Relaxed point defects in Ag2CdSiTeSe3 (P1)

Each is one defect in a periodic cell, named by the atoms that it adds and removes. Nearby atoms may have rearranged, and its site needn't be the most stable one. Unless it was free, the lattice is the bulk crystal's, which may come from another functional.

Cd in place of one Te atom (Ag12Cd7Se18Si6Te5, charge +1, atomic moments summing to 0.6 μB), loosely relaxed in r2SCAN+rVV10:
48
Lattice="3.063 9.1829 -5.6138 0.003 0.1237 11.3223 12.0271 -0.0284 -0.0454" pbc="T T T"
Se 12.177 8.974 -4.021
Se 6.01 9.073 -4.004
Si 13.432 7.396 -2.925
Si 7.305 7.568 -2.842
Se 12.048 6.004 -1.743
Se 5.917 6.156 -1.676
Te 2.919 2.621 -1.374
Te 8.928 2.648 -1.424
Cd 3.09 8.84 -1.398
Te 8.944 8.775 -1.374
Cd 13.532 4.596 -0.072
Cd 7.521 4.684 -0.108
Ag 4.806 1.123 0.13
Ag 10.792 1.114 0.075
Ag 10.922 7.341 0.164
Ag 5.01 7.392 0.379
Se 5.71 3.314 1.317
Se 11.716 3.236 1.36
Se 9.121 6.001 1.53
Se 3.067 6.078 1.544
Ag 7.134 7.849 2.536
Ag 7.096 1.485 2.618
Ag 13.085 7.728 2.599
Ag 1.314 1.699 2.683
Si 10.34 4.496 2.727
Si 4.398 4.602 2.696
Se 9.08 2.98 3.893
Se 3.063 9.231 3.901
Se 9.116 9.234 3.893
Se 3.158 3.163 3.972
Te 6.02 5.9 4.126
Te 11.906 5.815 4.197
Cd 10.745 1.743 5.545
Cd 4.707 1.726 5.554
Cd 4.55 7.809 5.571
Cd 10.555 7.822 5.64
Ag 1.709 4.331 5.738
Ag 7.811 4.316 5.685
Se 8.744 0.379 6.858
Se 2.656 0.481 6.863
Se 2.741 6.397 6.968
Se 8.611 6.511 6.984
Se 6.128 3.079 7.267
Se 12.104 3.1 7.313
Ag 4.08 4.636 8.343
Ag 9.998 4.758 8.335
Si 7.391 1.523 8.358
Si 1.33 1.552 8.427

Cd in place of one Te atom (Ag12Cd7Se18Si6Te5, charge -1, atomic moments summing to 0.5 μB), relaxed in r2SCAN+rVV10:
48
Lattice="3.063 9.1829 -5.6138 0.003 0.1237 11.3223 12.0271 -0.0284 -0.0454" pbc="T T T"
Se 12.205 8.96 -4.07
Se 5.966 9.11 -4.036
Si 13.415 7.354 -2.864
Si 7.27 7.632 -2.85
Se 11.823 6.001 -1.835
Se 5.896 6.206 -1.676
Te 8.872 2.622 -1.441
Te 2.831 2.688 -1.253
Te 8.916 8.78 -1.314
Cd 2.884 8.51 -1.114
Cd 7.436 4.646 -0.145
Cd 13.387 4.757 -0.131
Ag 4.801 1.221 0.126
Ag 10.818 1.181 0.078
Ag 11.1 7.449 0.233
Ag 5.031 7.55 0.395
Se 11.786 3.249 1.399
Se 9.147 5.984 1.404
Se 5.837 3.234 1.464
Se 3.148 6.042 1.461
Ag 13.176 7.785 2.339
Ag 7.237 7.644 2.557
Ag 7.301 1.407 2.742
Si 4.392 4.542 2.727
Si 10.338 4.507 2.678
Ag 1.062 1.349 2.916
Se 3.045 3.109 3.888
Se 3.066 9.209 3.93
Se 9.074 9.244 3.893
Se 9.213 3.037 4.009
Te 11.903 5.934 4.058
Te 5.973 5.84 4.216
Cd 11.542 1.971 5.05
Cd 4.637 1.8 5.501
Ag 1.507 4.309 5.618
Cd 10.58 7.872 5.607
Cd 4.463 7.724 5.652
Ag 7.87 4.334 5.771
Se 8.787 0.564 6.767
Se 8.561 6.615 6.93
Se 2.647 6.275 6.956
Se 2.849 0.49 7.088
Se 6.09 3.091 7.261
Se 12.078 3.07 7.4
Si 7.363 1.48 8.303
Ag 9.808 4.745 8.267
Ag 4.056 4.602 8.385
Si 1.353 1.552 8.485

Cd in place of one Ag atom (Ag11Cd7Se18Si6Te6, charge +1), loosely relaxed in r2SCAN+rVV10:
48
Lattice="3.063 9.1829 -5.6138 0.003 0.1237 11.3223 12.0271 -0.0284 -0.0454" pbc="T T T"
Se 6.124 9.05 -4.088
Se 12.191 9.066 -4.105
Si 7.405 7.539 -2.899
Si 13.393 7.532 -2.91
Se 6.039 6.102 -1.766
Se 12.035 6.071 -1.792
Te 8.892 2.632 -1.403
Te 2.814 2.741 -1.425
Te 8.933 8.817 -1.377
Te 14.945 8.781 -1.378
Cd 7.594 4.744 -0.133
Cd 13.512 4.768 -0.044
Ag 10.881 1.233 0.08
Cd 4.709 1.325 0.052
Ag 4.912 7.426 0.146
Ag 10.899 7.387 0.12
Se 11.742 3.335 1.335
Se 5.799 3.334 1.378
Se 9.128 6.049 1.558
Se 3.156 6.063 1.573
Ag 1.046 1.482 2.648
Ag 7.177 1.455 2.643
Ag 13.153 7.622 2.634
Si 10.353 4.521 2.737
Ag 7.134 7.604 2.687
Si 4.321 4.512 2.762
Se 2.981 3.049 3.881
Se 9.031 3.061 3.893
Se 15.07 9.209 3.882
Se 9.069 9.225 3.953
Te 11.935 5.761 4.244
Te 5.899 5.74 4.282
Cd 4.519 1.706 5.553
Cd 10.544 1.677 5.554
Cd 4.543 7.822 5.564
Cd 10.647 7.818 5.605
Ag 1.867 4.393 5.798
Ag 7.887 4.379 5.79
Se 2.758 0.319 7.039
Se 8.718 0.31 6.992
Se 8.785 6.491 7.011
Se 2.76 6.496 7.053
Se 6.108 3.025 7.2
Se 12.136 3.003 7.177
Ag 4.168 4.642 8.276
Ag 10.131 4.602 8.284
Si 1.319 1.493 8.386
Si 7.348 1.524 8.379

Cd in place of one Si atom (Ag12Cd7Se18Si5Te6, charge -2), loosely relaxed in r2SCAN+rVV10:
48
Lattice="3.063 9.1829 -5.6138 0.003 0.1237 11.3223 12.0271 -0.0284 -0.0454" pbc="T T T"
Se 12.169 9.067 -4.146
Se 6.212 9.167 -4.008
Si 13.366 7.529 -2.96
Si 7.415 7.614 -2.857
Se 11.991 6.065 -1.882
Se 6.092 6.104 -1.752
Te 8.964 2.595 -1.482
Te 14.913 8.804 -1.466
Te 2.847 2.656 -1.361
Te 8.949 8.847 -1.299
Cd 13.571 4.799 -0.173
Cd 7.556 4.603 -0.096
Ag 4.894 1.202 -0.005
Ag 10.921 1.244 0.122
Ag 10.922 7.361 0.101
Ag 4.899 7.465 0.084
Se 5.873 3.187 1.257
Se 11.752 3.401 1.288
Se 2.943 6.301 1.386
Se 9.14 6.025 1.512
Ag 7.158 1.424 2.602
Ag 1.004 1.532 2.625
Ag 13.111 7.638 2.586
Si 10.361 4.536 2.73
Ag 7.146 7.532 2.719
Cd 4.201 4.522 2.794
Se 9.075 9.186 3.799
Se 9.04 3.076 3.897
Se 3.071 9.187 4.02
Se 2.723 2.864 4.127
Te 11.91 5.78 4.275
Te 5.999 5.833 4.46
Cd 10.578 1.682 5.53
Cd 10.582 7.899 5.524
Cd 4.444 1.711 5.616
Cd 4.72 7.892 5.668
Ag 7.966 4.423 5.846
Ag 1.836 4.428 5.928
Se 8.73 0.327 6.94
Se 2.746 0.265 7.12
Se 2.797 6.53 7.058
Se 8.834 6.589 7.067
Se 6.132 3.041 7.191
Se 12.107 2.953 7.242
Ag 10.074 4.597 8.206
Ag 4.125 4.62 8.331
Si 7.352 1.511 8.35
Si 1.315 1.463 8.46

Cd in place of one Si atom (Ag12Cd7Se18Si5Te6, charge -1, atomic moments summing to 0.7 μB), relaxed in r2SCAN+rVV10:
48
Lattice="3.063 9.1829 -5.6138 0.003 0.1237 11.3223 12.0271 -0.0284 -0.0454" pbc="T T T"
Se 12.164 9.08 -4.154
Se 6.169 9.18 -4.006
Si 13.371 7.541 -2.979
Si 7.369 7.615 -2.872
Se 12.004 6.066 -1.897
Se 6.068 6.094 -1.767
Te 8.983 2.619 -1.54
Te 14.918 8.808 -1.465
Te 2.858 2.666 -1.346
Te 8.953 8.801 -1.331
Cd 13.588 4.823 -0.163
Cd 7.576 4.612 -0.133
Ag 4.878 1.219 0.053
Ag 10.915 1.254 0.116
Ag 10.932 7.325 0.103
Ag 4.902 7.484 0.075
Se 5.925 3.188 1.284
Se 11.743 3.413 1.27
Se 2.975 6.314 1.425
Se 9.126 6.024 1.52
Ag 0.978 1.565 2.624
Ag 13.096 7.647 2.583
Ag 7.185 1.428 2.654
Si 10.357 4.534 2.727
Cd 4.163 4.439 2.752
Ag 7.19 7.532 2.793
Se 9.067 9.231 3.83
Se 9.055 3.064 3.914
Se 3.074 9.183 4.025
Se 2.709 2.85 4.166
Te 11.926 5.766 4.264
Te 6.022 5.785 4.464
Cd 10.635 7.912 5.476
Cd 4.457 1.649 5.601
Cd 10.596 1.676 5.573
Cd 4.726 7.885 5.637
Ag 8.014 4.385 5.895
Ag 1.819 4.42 5.97
Se 8.704 0.316 6.917
Se 2.802 6.54 7.041
Se 8.757 6.63 6.964
Se 2.775 0.235 7.159
Se 6.104 3.039 7.172
Se 12.111 2.951 7.287
Ag 10.016 4.69 8.164
Si 7.343 1.521 8.324
Ag 4.095 4.622 8.326
Si 1.335 1.456 8.477

Si in place of one Se atom (Ag12Cd6Se17Si7Te6, charge -2), loosely relaxed in r2SCAN+rVV10:
48
Lattice="3.063 9.1829 -5.6138 0.003 0.1237 11.3223 12.0271 -0.0284 -0.0454" pbc="T T T"
Se 12.193 9.078 -4.15
Se 6.15 9.063 -4.014
Si 7.416 7.538 -2.898
Si 13.37 7.545 -2.941
Se 12.112 6.075 -1.768
Se 6.119 6.04 -1.745
Te 2.817 2.753 -1.411
Te 2.942 8.797 -1.359
Te 9.012 2.523 -1.292
Te 8.927 8.827 -1.345
Cd 7.693 4.686 -0.051
Ag 11.146 1.161 0.131
Ag 4.733 1.31 0.074
Ag 5.039 7.468 0.115
Cd 13.404 4.662 0.181
Ag 10.855 7.301 0.157
Si 11.61 3.278 1.143
Se 5.779 3.344 1.371
Se 3.253 6.09 1.514
Se 9.063 6.086 1.676
Ag 0.767 1.598 2.521
Ag 13.12 7.521 2.523
Ag 7.177 1.481 2.668
Si 10.358 4.395 2.654
Si 4.365 4.541 2.749
Ag 7.066 7.641 2.687
Se 2.955 3.073 3.796
Se 3.059 9.206 3.808
Se 9.032 9.262 3.928
Se 8.96 3.085 3.984
Te 11.858 5.773 4.216
Te 5.852 5.806 4.349
Cd 10.517 1.622 5.512
Cd 4.53 1.817 5.481
Cd 10.597 7.874 5.543
Cd 4.535 7.962 5.616
Ag 1.839 4.429 5.7
Ag 7.871 4.449 5.875
Se 8.692 0.294 6.993
Se 2.789 0.395 6.992
Se 2.75 6.512 7.013
Se 12.134 2.994 7.11
Se 8.878 6.477 7.106
Se 6.088 3.038 7.205
Ag 4.112 4.661 8.276
Si 1.353 1.549 8.383
Si 7.341 1.546 8.421
Ag 10.198 4.555 8.413

Si in place of one Se atom (Ag12Cd6Se17Si7Te6, charge -1, atomic moments summing to 0.5 μB), loosely relaxed in r2SCAN+rVV10:
48
Lattice="3.063 9.1829 -5.6138 0.003 0.1237 11.3223 12.0271 -0.0284 -0.0454" pbc="T T T"
Se 12.207 9.094 -4.17
Se 6.15 9.063 -4.072
Si 13.361 7.546 -2.949
Si 7.394 7.559 -2.897
Se 6.066 6.08 -1.762
Se 12.044 6.093 -1.813
Te 2.824 2.754 -1.406
Te 14.935 8.749 -1.38
Te 8.913 8.843 -1.353
Te 8.964 2.55 -1.33
Cd 7.595 4.686 -0.095
Ag 4.757 1.308 0.052
Cd 13.387 4.717 0.057
Ag 10.858 7.361 0.133
Ag 5.022 7.479 0.139
Ag 11.127 1.284 0.195
Si 11.794 3.307 1.348
Se 5.764 3.331 1.369
Se 3.226 6.074 1.501
Se 9.071 6.051 1.591
Ag 0.903 1.439 2.485
Ag 7.171 1.457 2.63
Ag 13.17 7.511 2.573
Si 10.321 4.446 2.697
Si 4.352 4.534 2.741
Ag 7.081 7.611 2.681
Se 2.954 3.069 3.812
Se 15.05 9.233 3.825
Se 9.052 9.233 3.928
Se 8.934 3.089 3.968
Te 11.858 5.759 4.239
Te 5.859 5.785 4.34
Cd 10.522 1.662 5.502
Cd 4.523 1.797 5.521
Cd 4.537 7.93 5.576
Cd 10.601 7.859 5.57
Ag 1.874 4.425 5.734
Ag 7.877 4.448 5.881
Se 8.74 0.282 7.016
Se 2.785 0.383 7.025
Se 2.754 6.52 7.019
Se 12.145 2.999 7.117
Se 8.854 6.494 7.103
Se 6.125 3.012 7.236
Ag 10.166 4.521 8.333
Ag 4.109 4.661 8.286
Si 1.344 1.549 8.403
Si 7.36 1.49 8.413

Si in place of one Te atom (Ag12Cd6Se18Si7Te5, charge -2), loosely relaxed in r2SCAN+rVV10:
48
Lattice="3.063 9.1829 -5.6138 0.003 0.1237 11.3223 12.0271 -0.0284 -0.0454" pbc="T T T"
Se 12.128 9.037 -4.091
Se 6.192 8.992 -3.97
Si 7.491 7.497 -2.895
Si 13.509 7.653 -2.813
Se 6.149 6.087 -1.689
Se 12.097 6.122 -1.745
Si 3.071 8.8 -1.612
Te 8.911 2.576 -1.399
Te 2.911 2.723 -1.444
Te 8.977 8.863 -1.39
Ag 4.526 7.581 -0.189
Cd 1.627 4.82 -0.064
Cd 7.606 4.638 -0.038
Ag 4.708 1.22 0.134
Ag 10.895 1.154 0.167
Ag 10.919 7.435 0.151
Se 11.636 3.515 1.179
Se 5.751 3.306 1.38
Se 3.215 6.084 1.598
Se 9.082 6.115 1.56
Ag 12.461 1.512 2.601
Ag 13.219 7.787 2.6
Ag 7.279 1.573 2.7
Si 10.337 4.611 2.723
Si 4.376 4.516 2.788
Ag 7.154 7.683 2.773
Se 2.984 3.02 3.795
Se 9.114 3.149 3.974
Se 9.064 9.243 3.968
Se 3.142 9.253 3.993
Te 11.962 5.881 4.165
Te 5.877 5.83 4.33
Cd 10.782 1.342 5.228
Cd 4.437 1.666 5.548
Cd 10.577 7.83 5.628
Ag 1.761 4.297 5.687
Ag 7.786 4.385 5.82
Cd 4.515 7.815 5.8
Se 8.75 0.415 6.932
Se 2.707 0.25 7.021
Se 2.619 6.416 6.99
Se 12.083 2.889 7.103
Se 8.898 6.362 7.112
Se 6.043 2.985 7.217
Ag 4.181 4.804 8.34
Si 1.362 1.53 8.382
Si 7.33 1.491 8.375
Ag 10.339 4.52 8.407

Si in place of one Te atom (Ag12Cd6Se18Si7Te5, charge -1, atomic moments summing to 0.5 μB), loosely relaxed in r2SCAN+rVV10:
48
Lattice="3.063 9.1829 -5.6138 0.003 0.1237 11.3223 12.0271 -0.0284 -0.0454" pbc="T T T"
Se 12.165 9.044 -4.072
Se 6.077 9.045 -3.946
Si 7.411 7.543 -2.873
Si 13.485 7.571 -2.868
Se 6.114 6.093 -1.671
Se 12.089 6.094 -1.749
Si 2.961 8.689 -1.467
Te 8.94 2.625 -1.434
Te 2.917 2.686 -1.435
Te 8.954 8.861 -1.39
Cd 1.638 4.782 -0.067
Ag 4.525 7.55 -0.13
Cd 7.592 4.624 -0.046
Ag 4.708 1.142 0.122
Ag 10.918 7.446 0.133
Ag 10.879 1.217 0.165
Se 5.722 3.288 1.334
Se 11.717 3.454 1.27
Se 9.11 6.089 1.527
Se 3.181 6.062 1.627
Ag 13.192 7.763 2.615
Ag 7.208 1.555 2.671
Si 10.344 4.599 2.724
Ag 12.441 1.455 2.764
Si 4.376 4.496 2.774
Ag 7.188 7.677 2.755
Se 3.006 3.005 3.819
Se 9.081 3.128 3.933
Se 9.119 9.255 3.92
Se 3.112 9.264 3.992
Te 11.937 5.876 4.197
Te 5.913 5.8 4.294
Cd 10.857 1.556 5.237
Cd 4.467 1.677 5.576
Cd 10.592 7.875 5.63
Ag 1.778 4.322 5.672
Cd 4.557 7.807 5.698
Ag 7.839 4.388 5.819
Se 8.82 0.406 6.874
Se 2.713 0.245 7.017
Se 2.686 6.418 6.998
Se 12.12 2.948 7.139
Se 8.805 6.469 7.055
Se 6.095 2.995 7.209
Si 7.4 1.499 8.332
Ag 10.238 4.628 8.332
Si 1.367 1.512 8.384
Ag 4.188 4.751 8.37

Si in place of one Ag atom (Ag11Cd6Se18Si7Te6, charge +3), loosely relaxed in r2SCAN+rVV10:
48
Lattice="3.063 9.1829 -5.6138 0.003 0.1237 11.3223 12.0271 -0.0284 -0.0454" pbc="T T T"
Se 6.249 9.163 -4.311
Se 12.26 9.063 -4.083
Si 7.572 7.629 -2.967
Si 13.474 7.535 -2.906
Se 6.08 6.286 -1.864
Se 12.096 6.05 -1.831
Te 8.95 2.634 -1.391
Te 9.041 8.908 -1.426
Te 2.759 2.757 -1.332
Te 2.96 8.856 -1.323
Cd 7.686 4.853 -0.307
Si 4.491 1.418 -0.022
Ag 10.953 1.169 0.086
Cd 13.414 4.932 0.118
Ag 10.813 7.265 0.068
Ag 4.951 7.497 0.135
Se 5.642 3.073 1.157
Se 11.663 3.358 1.284
Se 9.05 6.049 1.609
Se 3.226 6.086 1.584
Ag 0.974 1.488 2.568
Ag 7.261 1.558 2.591
Ag 13.108 7.681 2.583
Si 4.22 4.423 2.744
Si 10.321 4.517 2.758
Ag 7.155 7.554 2.865
Se 2.884 2.991 3.867
Se 9.072 3.016 3.946
Se 3.049 9.177 3.915
Te 5.923 5.505 4.24
Te 11.914 5.826 4.205
Cd 4.569 7.661 5.416
Cd 4.517 1.71 5.518
Cd 10.513 1.599 5.693
Cd 10.685 7.805 5.708
Ag 1.816 4.454 5.764
Ag 7.922 4.268 5.874
Se 8.504 0.29 7.03
Se 8.8 6.446 6.957
Se 2.905 0.263 7.123
Se 2.856 6.46 7.082
Se 12.223 2.962 7.227
Se 6.025 3.072 7.238
Ag 10.16 4.597 8.278
Si 1.355 1.373 8.357
Si 7.291 1.64 8.437
Ag 4.18 4.647 8.394
Se 5.862 0.246 9.877

Si in place of one Ag atom (Ag11Cd6Se18Si7Te6, charge +2, atomic moments summing to 0.6 μB), loosely relaxed in r2SCAN+rVV10:
48
Lattice="3.063 9.1829 -5.6138 0.003 0.1237 11.3223 12.0271 -0.0284 -0.0454" pbc="T T T"
Se 6.152 9.109 -4.221
Se 12.212 9.044 -4.078
Si 7.479 7.601 -2.952
Si 13.433 7.516 -2.904
Se 12.092 6.028 -1.791
Se 6.073 6.203 -1.813
Te 8.917 2.61 -1.435
Te 8.986 8.904 -1.449
Te 2.88 2.659 -1.276
Te 2.956 8.842 -1.349
Cd 7.623 4.75 -0.218
Cd 13.522 4.822 0.047
Ag 10.802 7.316 0.045
Ag 10.897 1.173 0.091
Si 4.672 1.312 0.096
Ag 4.925 7.455 0.141
Se 5.648 3.3 1.258
Se 11.685 3.358 1.266
Se 9.072 6.04 1.569
Se 3.16 6.138 1.61
Ag 0.983 1.511 2.58
Ag 7.179 1.6 2.585
Ag 13.077 7.701 2.615
Si 10.342 4.527 2.733
Si 4.268 4.541 2.776
Ag 7.145 7.562 2.77
Se 2.934 3.047 3.85
Se 9.092 3.021 3.92
Se 3.056 9.185 3.94
Te 11.913 5.811 4.223
Te 5.922 5.646 4.305
Cd 4.514 1.731 5.517
Cd 4.513 7.705 5.539
Cd 10.645 7.856 5.613
Cd 10.595 1.649 5.66
Ag 7.951 4.307 5.832
Ag 1.804 4.399 5.767
Se 8.602 0.303 6.937
Se 8.782 6.495 6.954
Se 2.854 0.281 7.072
Se 2.806 6.407 7.116
Se 6.071 3.062 7.194
Se 12.231 2.977 7.297
Ag 10.114 4.637 8.284
Si 1.386 1.387 8.414
Si 7.309 1.563 8.357
Ag 4.192 4.598 8.416
Se 5.926 0.119 9.624

Si in place of one Cd atom (Ag12Cd5Se18Si7Te6, charge +2), relaxed in r2SCAN+rVV10:
48
Lattice="3.063 9.1829 -5.6138 0.003 0.1237 11.3223 12.0271 -0.0284 -0.0454" pbc="T T T"
Se 6.176 8.977 -4.187
Se 12.17 8.876 -3.992
Si 7.386 7.505 -2.918
Si 13.557 7.462 -2.864
Se 6.015 6.171 -1.653
Se 12.221 5.959 -1.499
Te 8.944 8.826 -1.439
Te 14.984 8.925 -1.424
Te 8.861 2.592 -1.349
Te 2.72 2.777 -1.267
Si 13.431 4.553 -0.073
Cd 7.549 4.705 -0.115
Ag 4.819 1.246 0.04
Ag 10.851 7.463 0.106
Ag 10.782 1.136 0.155
Ag 4.817 7.592 0.195
Se 11.84 3.39 1.182
Se 5.746 3.288 1.305
Se 2.905 5.807 1.28
Se 9.127 6.084 1.495
Ag 1.183 1.438 2.46
Ag 13.181 7.684 2.494
Ag 7.179 1.505 2.63
Ag 7.17 7.631 2.648
Si 4.268 4.374 2.657
Si 10.407 4.674 2.698
Se 9.12 3.113 3.741
Se 2.943 2.992 3.877
Se 9.04 9.225 3.891
Se 15.015 9.191 3.899
Te 5.737 5.794 4.106
Te 11.988 5.89 4.191
Cd 10.499 1.759 5.544
Cd 4.536 1.665 5.555
Ag 7.747 4.431 5.568
Cd 4.481 7.788 5.613
Cd 10.491 7.814 5.614
Ag 1.763 4.374 5.737
Se 8.704 0.38 6.934
Se 2.827 6.334 7.137
Se 8.78 6.339 7.069
Se 2.737 0.43 7.158
Se 6.107 3.046 7.172
Se 12.064 3.071 7.216
Si 1.202 1.548 8.432
Si 7.323 1.519 8.378
Ag 4.298 4.556 8.458
Ag 10.171 4.629 8.479

Si in place of one Cd atom (Ag12Cd5Se18Si7Te6, charge +1, atomic moments summing to 0.6 μB), relaxed in r2SCAN+rVV10:
48
Lattice="3.063 9.1829 -5.6138 0.003 0.1237 11.3223 12.0271 -0.0284 -0.0454" pbc="T T T"
Se 6.151 9.012 -4.124
Se 12.137 8.961 -4.058
Si 7.396 7.53 -2.91
Si 13.488 7.529 -2.909
Se 6.056 6.123 -1.701
Se 12.28 5.991 -1.563
Te 14.992 8.91 -1.465
Te 8.895 2.61 -1.418
Te 2.843 2.747 -1.44
Te 8.966 8.808 -1.426
Cd 7.549 4.66 -0.096
Ag 4.742 1.255 0.032
Si 13.503 4.54 -0.043
Ag 10.814 1.179 0.137
Ag 10.839 7.339 0.102
Ag 4.775 7.466 0.108
Se 5.732 3.287 1.324
Se 11.714 3.385 1.264
Se 3.009 5.927 1.38
Se 9.084 6.045 1.541
Ag 1.127 1.532 2.49
Ag 13.199 7.65 2.563
Ag 7.181 1.525 2.656
Si 4.307 4.453 2.68
Si 10.318 4.568 2.746
Ag 7.191 7.677 2.668
Se 2.983 3.032 3.872
Se 9.014 3.102 3.909
Se 9.059 9.23 3.927
Se 15.052 9.222 3.896
Te 5.805 5.812 4.166
Te 11.939 5.819 4.192
Cd 4.505 1.632 5.544
Cd 10.485 1.684 5.575
Cd 4.506 7.831 5.613
Cd 10.534 7.801 5.594
Ag 1.771 4.364 5.733
Ag 7.713 4.457 5.727
Se 2.691 0.326 7.038
Se 8.681 0.292 6.954
Se 2.754 6.419 7.055
Se 8.804 6.392 7.083
Se 6.074 2.988 7.179
Se 12.078 3.029 7.184
Ag 4.274 4.68 8.328
Si 1.273 1.525 8.379
Si 7.332 1.496 8.374
Ag 10.246 4.686 8.474
